Relaxed structures from a DFT study of an O vacancy near the interface of amorphous HfO2 on amorphous SiO2

They can include metastable forms and reference structures, such as a clean host or a free molecule. Learned potentials proposed many of the starting structures, and made any amorphous part.

A reaction's end (H2Hf40O149Si35, charge +2), relaxed in r2SCAN:
226
Lattice="11 0 0 0 11 0 0 0 24.3671" pbc="T T T"
O 7.035 3.682 0.119
Hf 8.03 7.371 0.121
Si 8.003 2.366 0.204
Hf 3.281 10.74 0.26
O 0.794 8.646 0.523
O 1.189 3.282 0.587
O 7.04 1.236 0.946
Hf 4.33 7.584 0.919
O 9.319 2.8 1.099
Hf 10.602 4.641 1.136
O 1.56 0.244 1.326
O 6.243 8.037 1.26
Hf 10.788 10.268 1.283
O 8.718 5.788 1.398
O 9.03 8.69 1.432
Hf 7.267 10.08 1.501
O 3.947 0.864 1.899
O 3.401 9.255 1.897
O 9.072 0.137 1.998
Hf 2.211 2.106 2.083
O 0.613 5.899 2.328
O 4.173 3.337 2.491
O 3.405 6.683 2.483
Hf 5.655 1.929 2.678
O 5.813 10.789 2.929
O 0.217 1.578 3.041
O 7.377 2.983 2.963
O 0.203 9.099 3.001
Hf 9.258 1.89 3.107
Hf 7.861 4.95 3.067
O 9.79 4.152 3.241
Hf 1.63 7.619 3.244
O 1.659 3.579 3.431
O 7.572 9.2 3.354
O 5.918 5.467 3.534
Hf 9.337 8.295 3.467
Hf 3.68 10.45 3.519
Hf 3.923 5.02 3.625
O 2.558 1.034 3.967
O 8.264 6.647 4.199
O 8.204 0.606 4.391
Hf 0.357 4.988 4.354
O 10.877 7.087 4.486
O 2.746 8.756 4.503
O 5.429 1.694 4.649
O 2.162 5.998 4.636
Hf 6.644 10.178 4.852
Hf 1.109 1.999 5.003
O 9.969 2.37 5.224
O 4.648 10.227 5.246
O 3.902 3.908 5.346
O 7.545 4.413 5.39
O 6.131 8.242 5.428
O 9.303 9.061 5.403
Hf 6.53 6.277 5.489
O 4.478 6.332 5.551
O 0.293 0.204 5.79
O 1.267 3.873 5.864
Hf 9.213 0.364 6.112
O 10.139 5.267 6.088
Hf 4.127 8.401 6.138
Hf 4.495 2.22 6.321
Hf 9.854 7.292 6.308
Hf 8.946 3.65 6.512
O 2.468 1.647 6.63
Hf 2.768 5.198 6.568
O 7.302 10.651 6.721
O 7.977 6.729 6.985
O 8.349 1.85 7.164
O 0.494 8.051 7.169
Hf 0.804 10.085 7.345
O 2.762 9.74 7.384
O 4.889 0.584 7.55
O 3.203 7.035 7.504
O 5.915 2.914 7.641
O 5.079 8.79 7.932
O 9.799 10.429 7.879
O 3.415 3.738 7.963
O 1.264 5.537 8.024
Hf 6.77 0.955 8.216
O 0.053 3.022 8.182
O 5.737 5.777 8.182
Hf 1.886 2.257 8.443
O 8.738 4.201 8.539
O 0.958 0.471 8.832
Hf 1.701 7.418 8.823
Hf 7.737 6.076 8.892
Hf 4.01 10.356 8.951
O 9.762 6.561 9.125
Hf 5.048 4.056 9.25
Hf 10.827 4.694 9.218
Hf 4.884 7.386 9.345
O 3.372 1.339 9.538
O 8.456 1.209 9.639
O 0.461 8.967 9.575
O 6.108 10.505 9.629
O 3.183 8.516 9.71
O 6.961 7.66 9.759
Hf 10.129 10.97 9.819
O 3.727 5.814 10.011
O 5.992 2.275 10.105
H 1.45 3.741 10.111
O 6.83 4.705 10.222
Hf 8.021 3.073 10.353
O 0.996 6.236 10.509
O 9.099 9.367 10.644
Hf 10.379 7.729 10.832
O 9.85 3.85 10.893
Hf 7.077 9.367 10.981
O 3.861 3.599 11.052
O 10.793 1.197 11.272
O 5.154 8.345 11.282
O 3.929 10.62 11.277
Hf 4.378 1.679 11.353
Hf 2.534 5.076 11.485
H 1.673 1.305 11.672
O 8.966 6.673 11.85
O 7.429 10.915 12.14
Si 4.204 9.315 12.194
O 2.339 1.664 12.302
O 8.188 2.391 12.367
Hf 10.283 2.634 12.51
O 0.329 8 12.517
O 5.644 1.73 12.87
Si 7.159 1.217 13.018
O 0.856 4.104 12.967
O 3.381 5.89 13.05
O 7.271 8.221 12.969
O 2.97 8.665 13.003
Si 8.405 7.066 13.292
O 5.244 9.781 13.387
Si 1.792 1.338 13.872
O 0.246 1.698 13.963
O 2.013 10.788 14.046
O 7.758 5.828 14.105
Si 0.065 7.638 14.058
Si 6.173 8.693 14.139
O 9.642 4.055 14.264
O 9.466 7.794 14.285
Si 0.264 4.558 14.449
Si 4.304 6.064 14.372
O 5.354 7.325 14.364
Si 2.364 9.278 14.395
O 7.607 0.953 14.544
O 0.436 6.132 14.492
O 5.074 4.645 14.566
O 2.792 2.186 14.789
O 1.021 8.578 14.936
Si 8.389 4.753 15.143
O 7.072 9.418 15.269
O 3.461 9.237 15.573
O 7.21 3.804 15.718
O 3.463 6.306 15.745
Si 7.712 10.872 15.742
O 0.695 3.918 15.846
Si 5.587 3.924 15.934
O 4.938 2.458 16.186
Si 3.392 1.999 16.299
O 9.245 10.903 16.276
O 9.17 5.435 16.367
O 3.09 0.5 16.78
O 0.326 1.453 16.869
O 6.835 0.318 17.011
Si 3.386 9.942 17.033
Si 0.912 2.958 17.144
O 5.069 4.832 17.187
Si 4.205 6.223 17.2
O 2.523 2.925 17.307
O 5.311 7.383 17.423
Si 10.037 0.662 17.484
O 4.777 9.899 17.765
Si 8.946 5.732 17.95
O 2.381 9.098 17.97
O 7.614 6.562 18.128
Si 6.205 10.417 18.184
O 9.179 1.817 18.265
O 3.1 6.494 18.346
O 0.192 3.489 18.495
O 10.201 6.573 18.488
O 7.051 9.067 18.497
Si 6.46 7.555 18.558
O 10.409 10.572 18.617
O 8.732 4.351 18.745
Si 2.604 7.894 19.048
Si 9.71 3.123 19.085
O 6.038 0.31 19.492
O 1.212 7.615 19.746
Si 10.673 7.233 19.881
O 5.93 7.155 20.04
Si 9.915 10.198 20.12
O 3.651 8.373 20.202
O 9.86 8.591 20.241
O 8.455 10.79 20.46
Si 7.051 0.539 20.707
O 9.692 2.91 20.702
O 7.229 2.127 20.831
O 10.466 6.155 21.081
Si 4.747 7.556 21.081
O 10.96 10.878 21.16
Si 8.38 2.884 21.663
O 3.983 6.267 21.7
O 6.346 10.985 22.041
O 7.832 4.348 22.062
O 5.424 8.499 22.239
Si 0.44 0.32 22.625
O 0.986 1.863 22.621
Si 10.67 6.572 22.637
O 1.04 7.503 22.569
O 5.208 4.201 22.697
O 2.601 4.103 22.791
Si 3.888 5.134 22.875
Si 6.122 9.744 23.014
O 1.743 10.275 22.981
O 8.565 2.059 23.069
O 9.427 7.439 23.144
Si 6.685 4.624 23.186
Si 1.961 2.807 23.532
Si 1.612 8.646 23.517
O 6.739 6.16 23.606
O 10.811 5.339 23.689
O 7.491 9.354 23.809
O 10.423 10.982 23.807
O 3.197 8.591 23.858
O 3.059 1.79 24.171
O 3.926 5.914 24.288
O 5.232 10.273 24.285

A reaction's end (H2Hf40O149Si35, charge +2), relaxed in r2SCAN:
226
Lattice="11 0 0 0 11 0 0 0 24.3671" pbc="T T T"
O 7.041 3.614 0.146
Hf 8.021 7.333 0.105
Si 8.031 2.306 0.184
Hf 3.239 10.687 0.256
O 0.76 8.569 0.484
O 1.155 3.256 0.574
O 7.071 1.162 0.91
Hf 4.326 7.55 0.904
O 9.348 2.759 1.06
Hf 10.593 4.651 1.13
Hf 10.775 10.172 1.25
O 8.719 5.717 1.296
O 6.242 8.028 1.254
O 1.519 0.192 1.353
O 9.036 8.624 1.449
Hf 7.32 10.038 1.517
O 3.929 0.801 1.872
O 3.388 9.206 1.904
O 9.13 0.124 2.008
Hf 2.219 2.093 2.049
O 4.188 3.257 2.35
O 0.552 5.941 2.364
Hf 5.678 1.861 2.544
O 3.385 6.654 2.467
O 7.403 2.895 2.897
Hf 7.791 4.882 2.948
O 5.832 10.738 2.871
O 0.218 9.046 3.006
O 0.288 1.707 3.052
Hf 9.301 1.891 3.096
O 9.781 4.156 3.212
Hf 1.674 7.605 3.276
O 1.822 3.699 3.352
O 5.838 5.409 3.403
O 7.656 9.234 3.391
Hf 3.793 4.882 3.503
Hf 9.376 8.246 3.532
Hf 3.682 10.435 3.514
O 2.613 1.075 3.971
O 8.202 6.618 3.99
O 8.27 0.607 4.403
Hf 0.325 5.019 4.369
O 5.489 1.645 4.527
O 2.762 8.769 4.527
O 2.172 6.005 4.634
O 10.876 7.067 4.619
Hf 6.672 10.224 4.829
Hf 1.132 2.032 4.994
O 9.979 2.41 5.205
O 7.501 4.413 5.197
O 4.673 10.263 5.227
O 3.944 3.916 5.288
Hf 6.512 6.317 5.283
O 6.139 8.286 5.357
O 9.317 8.959 5.496
O 4.511 6.365 5.643
O 0.323 0.219 5.696
O 1.294 3.897 5.811
Hf 9.263 0.36 6.133
O 10.097 5.237 6.143
Hf 4.512 2.156 6.155
Hf 4.179 8.437 6.186
Hf 8.829 3.663 6.4
Hf 9.875 7.281 6.504
O 2.495 1.652 6.598
Hf 2.829 5.24 6.556
O 7.375 10.616 6.707
O 7.844 6.607 6.902
O 8.412 1.846 7.167
O 2.899 9.842 7.24
Hf 0.951 10.134 7.226
O 0.561 8.134 7.259
O 6.017 2.901 7.38
O 4.952 0.632 7.489
O 3.241 7.049 7.622
O 3.458 3.763 7.915
O 1.248 5.588 7.916
O 9.955 10.427 7.863
O 5.111 8.785 7.977
O 0.102 2.908 8.116
Hf 6.832 0.939 8.186
Hf 1.946 2.247 8.446
O 8.763 4.219 8.445
O 5.559 5.768 8.387
O 1.139 0.38 8.832
Hf 7.614 6.077 8.862
O 9.63 6.732 8.875
Hf 4.045 10.456 8.921
Hf 5.237 3.848 9.018
Hf 10.809 4.637 9.001
Hf 1.712 7.393 8.953
Hf 4.733 7.426 9.403
O 3.513 1.463 9.522
O 8.552 1.1 9.598
O 3.111 8.773 9.613
O 6.118 10.513 9.57
O 6.861 7.644 9.775
O 0.431 8.898 9.81
Hf 10.257 10.866 9.832
O 6.169 2.215 9.924
H 1.57 3.746 9.932
O 6.922 4.596 10.133
Hf 8.146 2.984 10.27
O 0.61 6.133 10.329
H 3.11 3.883 10.43
O 3.113 6.375 10.377
O 9.043 9.33 10.632
Hf 10.183 7.598 10.703
O 4.035 3.808 10.759
O 9.973 3.825 10.775
Hf 7.029 9.398 10.934
O 10.757 1.144 11.287
O 5.074 8.445 11.275
O 3.994 10.765 11.32
Hf 4.28 1.797 11.444
O 8.747 6.551 11.681
Hf 1.978 5.852 11.966
Si 4.177 9.432 12.207
O 7.367 10.901 12.157
O 8.305 2.377 12.303
O 2.618 2.107 12.428
Hf 10.385 2.656 12.428
O 0.535 7.274 12.465
O 5.74 1.883 12.782
O 7.136 8.162 12.915
O 2.851 8.794 12.881
Si 7.211 1.268 12.967
O 0.787 4.395 13.068
Si 8.256 6.981 13.137
O 3.281 6.106 13.396
O 5.167 9.785 13.476
Si 1.966 1.581 13.814
O 0.411 1.967 13.946
O 9.447 7.764 13.921
O 2.052 10.987 13.86
O 7.687 5.786 14.048
Si 0.031 7.513 14.019
Si 6.176 8.729 14.168
Si 2.206 9.463 14.24
O 9.615 4.097 14.395
O 7.658 1.03 14.502
Si 0.204 4.592 14.628
O 5.375 7.402 14.606
O 0.778 8.8 14.58
Si 4.292 6.168 14.656
O 5.019 4.716 14.771
O 0.355 6.188 14.863
O 2.845 2.21 14.992
Si 8.323 4.807 15.18
O 7.208 9.473 15.163
O 3.15 9.271 15.514
Si 7.847 10.915 15.661
O 7.196 3.833 15.793
O 0.701 3.922 15.988
Si 5.585 3.923 16.084
O 3.498 6.37 16.055
O 9.402 10.927 16.134
O 5.001 2.434 16.335
O 8.988 5.665 16.364
Si 3.45 1.98 16.466
O 0.438 1.417 16.909
O 7.074 0.31 17.011
O 3.169 0.483 16.968
Si 3.461 9.904 16.968
Si 0.981 2.924 17.249
O 5.029 9.807 17.202
Si 10.111 0.628 17.431
O 5.097 4.768 17.393
O 2.583 2.924 17.462
Si 4.261 6.166 17.477
O 5.396 7.289 17.679
Si 8.99 5.753 17.986
Si 6.27 10.363 18.029
O 2.668 9.063 18.08
O 9.225 1.77 18.194
O 10.327 6.517 18.45
O 7.745 6.566 18.51
O 7.084 9.056 18.536
O 0.247 3.394 18.612
O 8.801 4.289 18.612
O 3.179 6.44 18.644
O 10.402 10.507 18.561
Si 6.546 7.55 18.776
Si 9.716 3.056 19.061
Si 2.687 7.9 19.21
O 5.926 0.227 19.34
O 1.208 7.745 19.756
Si 10.698 7.234 19.852
Si 9.86 10.159 20.057
O 9.799 8.548 20.181
O 5.999 7.235 20.264
O 8.393 10.774 20.333
O 3.667 8.384 20.419
Si 6.939 0.428 20.584
O 9.566 2.83 20.663
O 7.088 2.01 20.82
O 10.485 6.14 21.04
O 10.876 10.833 21.135
Si 4.752 7.51 21.256
Si 8.258 2.78 21.621
O 3.981 6.173 21.738
O 6.254 10.757 21.874
O 7.726 4.247 22.036
O 1.03 7.471 22.526
O 5.391 8.34 22.509
Si 0.383 0.266 22.597
O 0.927 1.812 22.603
Si 10.66 6.542 22.606
O 2.555 4.043 22.784
O 5.158 4.106 22.791
Si 3.846 5.055 22.92
O 8.508 1.979 23.03
O 1.697 10.232 22.952
O 9.4 7.397 23.104
Si 6.101 9.699 23.051
Si 6.648 4.549 23.217
Si 1.897 2.755 23.52
Si 1.587 8.607 23.487
O 6.724 6.083 23.637
O 10.825 5.324 23.668
O 7.496 9.368 23.827
O 10.383 10.92 23.791
O 3.162 8.566 23.867
O 2.991 1.739 24.172
O 3.871 5.86 24.318
O 5.195 10.32 24.252

A reaction's end (H2Hf40O149Si35, charge +2), relaxed in r2SCAN:
226
Lattice="11 0 0 0 11 0 0 0 24.3671" pbc="T T T"
O 7.03 3.603 0.144
Hf 8.008 7.318 0.107
Si 8.018 2.292 0.182
Hf 3.246 10.655 0.254
O 0.774 8.543 0.504
O 1.15 3.237 0.588
O 7.055 1.145 0.905
Hf 4.31 7.508 0.933
O 9.333 2.738 1.068
Hf 10.573 4.618 1.126
O 8.704 5.695 1.298
O 6.223 8.006 1.269
Hf 10.771 10.145 1.264
O 1.515 0.16 1.358
O 9.014 8.602 1.463
Hf 7.302 10.015 1.52
O 3.927 0.777 1.871
O 3.408 9.188 1.883
O 9.112 0.097 2.008
Hf 2.209 2.055 2.054
O 4.165 3.23 2.395
O 0.548 5.871 2.375
O 3.343 6.622 2.491
Hf 5.663 1.838 2.558
O 7.381 2.876 2.893
Hf 7.763 4.862 2.937
O 5.819 10.727 2.883
O 0.193 9.003 3.024
O 0.258 1.652 3.063
Hf 9.28 1.863 3.101
O 9.746 4.126 3.221
Hf 1.616 7.538 3.303
O 1.789 3.63 3.404
O 5.809 5.394 3.389
O 7.633 9.226 3.408
Hf 3.784 4.867 3.542
Hf 9.339 8.224 3.542
Hf 3.663 10.394 3.506
O 2.579 1.013 3.939
O 8.162 6.596 3.989
O 8.266 0.587 4.416
Hf 0.299 4.929 4.394
O 2.747 8.726 4.509
O 5.523 1.631 4.561
O 10.822 6.989 4.602
O 2.124 5.947 4.667
Hf 6.644 10.223 4.848
Hf 1.128 1.968 4.994
O 9.97 2.403 5.226
O 7.433 4.385 5.187
O 4.64 10.255 5.231
O 3.939 3.898 5.333
Hf 6.483 6.31 5.282
O 6.113 8.277 5.365
O 9.316 8.934 5.511
O 4.477 6.346 5.597
O 0.335 0.196 5.807
O 1.272 3.815 5.873
Hf 9.26 0.334 6.15
Hf 4.581 2.171 6.192
O 10.082 5.168 6.178
Hf 4.136 8.425 6.171
Hf 8.752 3.646 6.395
O 2.57 1.61 6.538
Hf 9.866 7.23 6.495
Hf 2.8 5.214 6.579
O 7.346 10.629 6.721
O 7.833 6.565 6.896
O 8.42 1.828 7.181
O 0.57 8.014 7.208
O 2.856 9.821 7.292
Hf 0.884 10.009 7.335
O 4.948 0.629 7.527
O 6.009 2.92 7.506
O 3.225 7.044 7.569
O 5.11 8.8 7.945
O 9.891 10.422 7.904
O 3.422 3.756 7.982
O 1.253 5.539 7.968
Hf 6.83 0.94 8.227
Hf 2.042 2.137 8.363
O 5.576 5.753 8.388
O 0.291 2.973 8.505
O 8.733 4.178 8.451
O 1.122 0.352 8.861
Hf 7.623 6.054 8.861
O 9.66 6.663 8.873
Hf 10.705 4.75 9.047
Hf 1.775 7.319 8.988
Hf 4.061 10.421 8.951
Hf 5.144 3.89 9.17
Hf 4.82 7.449 9.385
O 8.519 1.14 9.627
O 3.517 1.461 9.553
O 0.478 8.845 9.641
O 6.147 10.491 9.591
O 6.925 7.663 9.74
O 3.169 8.715 9.655
Hf 10.228 10.93 9.862
O 6.099 2.23 10.035
O 6.902 4.624 10.183
O 3.291 6.238 10.182
Hf 8.105 3.006 10.346
O 0.757 5.995 10.439
H 1.352 3.36 10.548
O 9.124 9.35 10.67
O 9.912 3.871 10.822
Hf 10.3 7.626 10.775
O 3.965 3.82 10.935
Hf 7.095 9.381 10.967
H 1.73 2.923 11.057
O 10.706 1.204 11.302
O 5.136 8.427 11.281
O 4.006 10.74 11.318
Hf 4.321 1.79 11.472
Hf 2.546 5.131 11.654
O 8.805 6.619 11.712
Si 4.209 9.403 12.213
O 7.394 10.918 12.151
O 2.608 2.092 12.434
O 8.259 2.398 12.367
O 0.366 7.669 12.416
Hf 10.349 2.698 12.505
O 5.716 1.833 12.868
O 7.2 8.187 12.935
O 2.922 8.738 12.923
Si 7.203 1.247 13.017
O 0.877 4.292 13.026
O 3.442 5.936 13.165
Si 8.318 6.999 13.188
O 5.217 9.785 13.461
Si 1.95 1.532 13.818
O 2.124 10.95 13.837
O 0.384 1.859 13.935
O 7.715 5.762 14.034
Si 0.036 7.605 13.986
O 9.426 7.734 14.114
Si 6.194 8.711 14.167
O 9.678 4.104 14.304
Si 2.259 9.427 14.259
O 7.653 0.979 14.542
Si 0.286 4.636 14.542
Si 4.348 6.087 14.508
O 5.39 7.355 14.51
O 5.088 4.649 14.678
O 0.454 6.218 14.697
O 0.837 8.805 14.682
O 2.824 2.212 14.974
Si 8.378 4.769 15.136
O 7.179 9.437 15.223
O 3.241 9.284 15.515
Si 7.841 10.875 15.711
O 7.239 3.801 15.76
O 0.729 3.96 15.922
O 3.489 6.302 15.869
Si 5.619 3.897 16.026
O 9.399 10.917 16.17
O 4.996 2.427 16.313
O 9.113 5.54 16.335
Si 3.435 1.994 16.45
O 0.416 1.468 16.89
O 3.118 0.504 16.955
Si 3.433 9.928 16.981
O 7.08 0.277 17.067
Si 0.97 2.978 17.203
O 5.102 4.795 17.29
Si 4.206 6.162 17.329
O 4.978 9.862 17.314
Si 10.114 0.658 17.441
O 2.574 2.958 17.435
O 5.287 7.331 17.597
Si 8.964 5.738 17.94
O 2.582 9.069 18.038
Si 6.254 10.365 18.1
O 9.227 1.8 18.209
O 7.646 6.554 18.231
O 3.081 6.413 18.463
O 10.249 6.548 18.457
O 0.22 3.473 18.553
O 7.017 9.023 18.595
O 10.434 10.548 18.578
O 8.756 4.324 18.672
Si 6.47 7.504 18.683
Si 9.714 3.097 19.06
Si 2.649 7.858 19.116
O 5.941 0.25 19.4
O 1.203 7.689 19.744
Si 10.678 7.232 19.853
Si 9.883 10.176 20.062
O 5.976 7.074 20.167
O 9.813 8.567 20.189
O 3.687 8.304 20.292
O 8.418 10.793 20.335
Si 6.979 0.467 20.614
O 9.613 2.865 20.671
O 7.138 2.053 20.811
O 10.46 6.138 21.042
Si 4.761 7.461 21.171
O 10.9 10.827 21.151
Si 8.303 2.81 21.628
O 3.97 6.171 21.745
O 6.323 10.835 21.936
O 7.759 4.27 22.059
O 5.421 8.375 22.356
O 1.022 7.448 22.537
Si 0.394 0.243 22.618
O 0.931 1.79 22.628
Si 10.65 6.522 22.609
O 2.559 4.023 22.793
O 5.166 4.1 22.765
Si 3.849 5.041 22.917
O 8.528 1.989 23.032
Si 6.108 9.689 23.017
O 1.707 10.203 22.973
O 9.396 7.379 23.12
Si 6.648 4.546 23.215
Si 1.901 2.739 23.535
Si 1.596 8.571 23.501
O 6.699 6.081 23.642
O 10.812 5.297 23.666
O 7.479 9.328 23.828
O 10.386 10.886 23.804
O 3.176 8.515 23.861
O 2.99 1.724 24.194
O 5.186 10.28 24.224
O 3.874 5.823 24.329

A reaction's end (H2Hf40O149Si35, charge +2), relaxed in HSE06:
226
Lattice="11 0 0 0 11 0 0 0 24.3671" pbc="T T T"
O 7.022 3.675 0.116
Hf 8.022 7.37 0.118
Si 7.992 2.367 0.205
Hf 3.279 10.744 0.258
O 0.782 8.659 0.504
O 1.175 3.282 0.582
Hf 4.324 7.588 0.91
O 7.036 1.24 0.953
O 9.306 2.807 1.096
Hf 10.592 4.647 1.131
O 6.235 8.043 1.246
O 1.562 0.239 1.329
Hf 10.787 10.271 1.273
O 8.716 5.795 1.411
O 9.015 8.694 1.427
Hf 7.264 10.081 1.499
O 3.944 0.872 1.901
O 3.417 9.265 1.885
O 9.071 0.136 1.99
Hf 2.201 2.102 2.082
O 0.616 5.887 2.329
O 4.172 3.349 2.507
O 3.403 6.687 2.478
Hf 5.647 1.935 2.681
O 5.811 10.796 2.928
O 0.207 1.565 3.042
O 7.372 2.986 2.964
O 0.199 9.084 2.982
Hf 9.254 1.888 3.099
Hf 7.865 4.947 3.081
O 9.79 4.148 3.234
Hf 1.625 7.609 3.248
O 1.636 3.558 3.435
O 7.567 9.205 3.351
O 5.928 5.486 3.539
Hf 9.333 8.303 3.461
Hf 3.676 10.452 3.512
Hf 3.938 5.036 3.633
O 2.549 1.033 3.96
O 8.27 6.657 4.206
Hf 0.361 4.98 4.343
O 8.207 0.607 4.388
O 10.88 7.085 4.472
O 2.747 8.755 4.489
O 5.416 1.691 4.649
O 2.165 5.991 4.631
Hf 6.64 10.185 4.847
Hf 1.105 1.997 4.999
O 9.964 2.374 5.225
O 4.644 10.218 5.234
O 3.904 3.916 5.351
O 7.552 4.427 5.377
O 6.13 8.251 5.438
O 9.309 9.057 5.395
O 4.484 6.337 5.545
Hf 6.538 6.294 5.487
O 0.285 0.212 5.798
O 1.266 3.873 5.861
Hf 9.207 0.378 6.114
O 10.142 5.265 6.072
Hf 4.123 8.403 6.136
Hf 4.489 2.223 6.321
Hf 9.853 7.287 6.287
Hf 8.945 3.66 6.507
O 2.466 1.652 6.63
Hf 2.762 5.192 6.567
O 7.303 10.668 6.711
O 7.989 6.718 6.989
O 8.345 1.864 7.163
O 0.479 8.053 7.165
Hf 0.79 10.087 7.348
O 2.748 9.725 7.393
O 4.886 0.586 7.55
O 3.205 7.028 7.499
O 5.909 2.912 7.64
O 5.071 8.791 7.931
O 9.798 10.443 7.88
O 3.415 3.737 7.965
O 1.262 5.546 8.025
Hf 6.765 0.962 8.215
O 0.072 3.031 8.206
O 5.745 5.78 8.195
Hf 1.893 2.254 8.447
O 8.751 4.209 8.537
O 0.955 0.473 8.83
Hf 1.702 7.428 8.808
Hf 7.743 6.074 8.899
Hf 4.01 10.351 8.948
Hf 10.837 4.702 9.233
O 9.763 6.556 9.155
Hf 5.054 4.057 9.252
Hf 4.89 7.389 9.345
O 3.372 1.33 9.546
O 8.454 1.213 9.634
O 0.462 8.969 9.569
O 6.109 10.507 9.621
O 3.189 8.51 9.71
O 6.959 7.663 9.755
Hf 10.131 10.984 9.822
O 3.754 5.809 10.021
O 5.993 2.28 10.101
H 1.46 3.751 10.135
O 6.84 4.699 10.216
Hf 8.028 3.07 10.356
O 1.014 6.246 10.502
O 9.108 9.375 10.644
Hf 10.386 7.736 10.836
O 9.849 3.849 10.898
O 3.86 3.595 11.048
Hf 7.082 9.368 10.973
O 10.797 1.205 11.275
O 5.16 8.357 11.28
O 3.939 10.621 11.281
Hf 4.381 1.677 11.354
Hf 2.555 5.089 11.482
H 1.675 1.31 11.691
O 8.969 6.685 11.848
O 7.428 10.911 12.135
Si 4.211 9.319 12.197
O 2.344 1.66 12.317
O 8.197 2.384 12.364
Hf 10.289 2.639 12.518
O 0.337 7.974 12.523
O 5.656 1.73 12.862
Si 7.166 1.212 13.012
O 0.845 4.104 12.99
O 7.274 8.218 12.965
O 2.974 8.676 13.005
O 3.398 5.889 13.055
Si 8.409 7.067 13.289
O 5.248 9.775 13.392
Si 1.789 1.334 13.883
O 0.248 1.699 13.967
O 1.99 10.783 14.047
O 7.768 5.824 14.095
Si 0.064 7.627 14.063
Si 6.182 8.69 14.135
O 9.638 4.051 14.285
O 9.467 7.794 14.281
Si 4.316 6.065 14.378
O 5.365 7.325 14.366
Si 2.356 9.28 14.394
O 7.617 0.944 14.534
Si 0.257 4.553 14.47
O 0.424 6.126 14.515
O 5.08 4.646 14.575
O 2.789 2.168 14.808
O 1.021 8.57 14.934
Si 8.384 4.76 15.149
O 7.088 9.415 15.257
O 3.442 9.251 15.577
O 7.207 3.812 15.723
Si 7.722 10.866 15.733
O 3.482 6.31 15.751
O 0.689 3.917 15.867
Si 5.586 3.923 15.942
O 4.934 2.461 16.191
Si 3.393 1.996 16.315
O 9.25 10.907 16.275
O 9.149 5.457 16.371
O 3.098 0.504 16.81
O 0.329 1.453 16.874
O 6.838 0.303 16.996
Si 3.384 9.943 17.04
Si 0.914 2.954 17.158
O 5.067 4.824 17.195
Si 4.216 6.219 17.205
O 2.523 2.923 17.317
O 5.333 7.363 17.434
Si 10.041 0.663 17.483
O 4.787 9.88 17.745
Si 8.952 5.733 17.958
O 2.389 9.101 17.984
O 7.628 6.56 18.176
Si 6.208 10.406 18.169
O 9.186 1.815 18.264
O 3.111 6.499 18.344
O 0.201 3.471 18.514
O 10.21 6.567 18.491
O 7.051 9.062 18.498
Si 6.467 7.552 18.575
O 10.414 10.575 18.613
O 8.747 4.343 18.734
Si 9.713 3.116 19.09
Si 2.61 7.891 19.051
O 6.044 0.309 19.468
O 1.22 7.6 19.742
Si 10.681 7.232 19.879
O 5.931 7.165 20.053
Si 9.921 10.2 20.114
O 3.649 8.367 20.21
O 9.879 8.595 20.233
O 8.458 10.783 20.446
Si 7.05 0.522 20.69
O 9.674 2.906 20.704
O 7.22 2.107 20.834
O 10.466 6.164 21.084
Si 4.742 7.549 21.087
O 10.958 10.885 21.156
Si 8.363 2.873 21.663
O 3.98 6.255 21.692
O 6.338 10.949 22.007
O 7.81 4.334 22.056
O 5.411 8.48 22.257
Si 0.447 0.327 22.616
O 0.997 1.865 22.61
Si 10.664 6.585 22.637
O 1.029 7.517 22.564
O 5.198 4.199 22.7
O 2.598 4.103 22.796
Si 3.882 5.133 22.873
Si 6.113 9.735 23.007
O 1.745 10.282 22.97
O 8.55 2.059 23.072
O 9.416 7.442 23.14
Si 6.675 4.616 23.185
Si 1.955 2.81 23.534
Si 1.604 8.659 23.507
O 6.743 6.146 23.61
O 10.806 5.359 23.693
O 7.479 9.353 23.807
O 10.436 10.997 23.801
O 3.183 8.6 23.862
O 3.045 1.798 24.187
O 3.921 5.922 24.277
O 5.223 10.286 24.261
